Relaxed surfaces of CuWO4 (P-1)

Miller indices refer to the conventional cell with roughly a = 4.7 Å, b = 5.8 Å, c = 4.9 Å, alpha = 91.7°, beta = 92.5°, gamma = 82.8°. A slab's termination, or an adsorbate's site, needn't be the most stable one. Unless it was free, the lattice is the bulk crystal's, which may come from another functional.

A (010) slab with OH added as an adsorbate (Cu8HO33W8, net moment 1 μB), relaxed in r2SCAN with the first 30 atoms held:
50
Lattice="4.8733 0 0 0.4967 9.4265 0 0 0 24.9813" pbc="T T F"
O 2.806 1.144 6.244
O 4.772 3.498 6.225
O 3.054 5.857 6.244
O 5.02 8.212 6.225
Cu 1.336 2.298 6.689
Cu 1.585 7.011 6.689
W 3.93 4.684 7.268
W 4.178 9.397 7.268
O 2.375 3.632 7.698
O 2.623 8.345 7.698
O 0.332 0.975 7.752
O 0.58 5.688 7.752
O 4.823 3.588 8.896
O 5.071 8.301 8.896
O 2.806 0.863 9.006
O 3.054 5.576 9.006
W 1.479 4.484 9.367
W 1.727 9.197 9.367
Cu 3.714 2.034 10.3
Cu 3.962 6.747 10.3
O 2.207 3.236 10.4
O 2.455 7.95 10.4
O 0.454 0.947 10.552
O 0.702 5.66 10.552
O 4.44 2.963 11.929
O 4.688 7.677 11.929
O 2.687 0.674 12.082
O 2.935 5.387 12.082
Cu 1.18 1.877 12.181
Cu 1.428 6.59 12.181
W 3.686 4.159 13.117
W 3.925 8.851 13.122
O 2.322 7.749 13.441
O 2.1 3.065 13.493
O 0.079 0.333 13.575
O 0.34 5.018 13.605
O 4.808 7.6 14.61
O 4.587 2.867 14.712
O 2.528 0.171 14.811
O 2.812 4.985 14.838
W 1.211 3.848 15.201
W 1.423 8.513 15.17
Cu 3.559 1.488 15.801
Cu 3.676 6.087 16.139
O 0.129 0.314 16.213
O 2.108 2.697 16.217
O 2.212 7.263 16.198
O 0.301 4.967 16.294
O 4.337 7.005 17.503
H 0.349 6.639 17.651

A (010) slab with OH added as an adsorbate (Cu8HO33W8, net moment 1 μB), relaxed in r2SCAN with the first 30 atoms held:
50
Lattice="4.8733 0 0 0.4967 9.4265 0 0 0 24.9813" pbc="T T F"
O 2.806 1.144 6.244
O 4.772 3.498 6.225
O 3.054 5.857 6.244
O 5.02 8.212 6.225
Cu 1.336 2.298 6.689
Cu 1.585 7.011 6.689
W 3.93 4.684 7.268
W 4.178 9.397 7.268
O 2.375 3.632 7.698
O 2.623 8.345 7.698
O 0.332 0.975 7.752
O 0.58 5.688 7.752
O 4.823 3.588 8.896
O 5.071 8.301 8.896
O 2.806 0.863 9.006
O 3.054 5.576 9.006
W 1.479 4.484 9.367
W 1.727 9.197 9.367
Cu 3.714 2.034 10.3
Cu 3.962 6.747 10.3
O 2.207 3.236 10.4
O 2.455 7.95 10.4
O 0.454 0.947 10.552
O 0.702 5.66 10.552
O 4.44 2.963 11.929
O 4.688 7.677 11.929
O 2.687 0.674 12.082
O 2.935 5.387 12.082
Cu 1.18 1.877 12.181
Cu 1.428 6.59 12.181
W 3.684 4.164 13.125
W 3.878 8.834 13.111
O 2.102 3.035 13.469
O 0.362 5.06 13.531
O 2.326 7.762 13.489
O 0.056 0.275 13.621
O 2.789 5.04 14.696
O 2.505 0.313 14.768
O 4.579 3.024 14.752
O 4.789 7.611 14.821
W 1.273 4.04 15.173
W 1.46 8.7 15.22
Cu 3.572 1.693 15.765
Cu 3.934 6.497 16.138
O 2.105 2.833 16.196
O 0.508 5.296 16.219
O 0.125 0.455 16.253
O 2.418 7.602 16.277
O 3.281 5.601 17.526
H 2.378 5.936 17.642

A (010) slab with OH added as an adsorbate (Cu8HO33W8, net moment 1 μB), relaxed in HSE06+D4 with the first 30 atoms held:
50
Lattice="4.8733 0 0 0.4967 9.4265 0 0 0 24.9813" pbc="T T F"
O 2.806 1.144 6.244
O 4.772 3.498 6.225
O 3.054 5.857 6.244
O 5.02 8.212 6.225
Cu 1.336 2.298 6.689
Cu 1.585 7.011 6.689
W 3.93 4.684 7.268
W 4.178 9.397 7.268
O 2.375 3.632 7.698
O 2.623 8.345 7.698
O 0.332 0.975 7.752
O 0.58 5.688 7.752
O 4.823 3.588 8.896
O 5.071 8.301 8.896
O 2.806 0.863 9.006
O 3.054 5.576 9.006
W 1.479 4.484 9.367
W 1.727 9.197 9.367
Cu 3.714 2.034 10.3
Cu 3.962 6.747 10.3
O 2.207 3.236 10.4
O 2.455 7.95 10.4
O 0.454 0.947 10.552
O 0.702 5.66 10.552
O 4.44 2.963 11.929
O 4.688 7.677 11.929
O 2.687 0.674 12.082
O 2.935 5.387 12.082
Cu 1.18 1.877 12.181
Cu 1.428 6.59 12.181
W 3.694 4.167 13.092
W 3.938 8.862 13.097
O 2.345 7.752 13.432
O 2.122 3.071 13.491
O 0.071 0.335 13.552
O 0.332 5.007 13.587
O 4.851 7.594 14.591
O 4.628 2.856 14.712
O 2.55 0.144 14.798
O 2.834 4.959 14.832
W 1.242 3.815 15.205
W 1.462 8.467 15.165
Cu 3.596 1.447 15.769
Cu 3.711 6.06 16.12
O 0.179 0.268 16.195
O 2.13 2.685 16.221
O 2.252 7.232 16.191
O 0.336 4.948 16.274
O 4.371 6.964 17.478
H 0.384 6.603 17.616
